Relaxed crystal structures

La3InTe6 (Cmc21), relaxed in r2SCAN:
{"group": "Cmc2_1", "cell": {"a": 12.604, "b": 15.584, "c": 7.616}, "sites": [["La", "4a", 0, 0.0963, 0], ["La", "8b", 0.1826, 0.4029, 0.1015], ["In", "4a", 0, 0.2969, 0.6378], ["Te", "4a", 0, 0.2783, 0.2739], ["Te", "4a", 0, 0.4641, 0.7911], ["Te", "8b", 0.1628, 0.0346, 0.299], ["Te", "8b", 0.173, 0.2316, 0.8273]]}

La3InTe6 (Pnnm), relaxed in r2SCAN:
{"group": "Pnnm", "cell": {"a": 15.647, "b": 19.186, "c": 4.491}, "sites": [["In", "2a", 0, 0, 0], ["In", "2c", 0, 0.5, 0], ["La", "4g", 0.5396, 0.2237, 0], ["La", "4g", 0.7525, 0.3939, 0], ["La", "4g", 0.3133, 0.3565, 0], ["Te", "4g", 0.5227, 0.3976, 0], ["Te", "4g", 0.1895, 0.9822, 0], ["Te", "4g", 0.4057, 0.0849, 0], ["Te", "4g", 0.1105, 0.3862, 0], ["Te", "4g", 0.181, 0.2162, 0], ["Te", "4g", 0.8874, 0.2478, 0]]}

Cs2In6Ge3Te14 (P-3m1), relaxed in r2SCAN:
{"group": "P-3m1", "cell": {"a": 8.703, "c": 14.967}, "sites": [["Cs", "2d", "1/3", "2/3", 0.3552], ["In", "6i", 0.1603, 0.8397, 0.8059], ["Ge", "1a", 0, 0, 0], ["Ge", "2c", 0, 0, 0.418], ["Te", "2d", "1/3", "2/3", 0.8794], ["Te", "6i", 0.1681, 0.8319, 0.6198], ["Te", "6i", 0.172, 0.828, 0.1126]]}
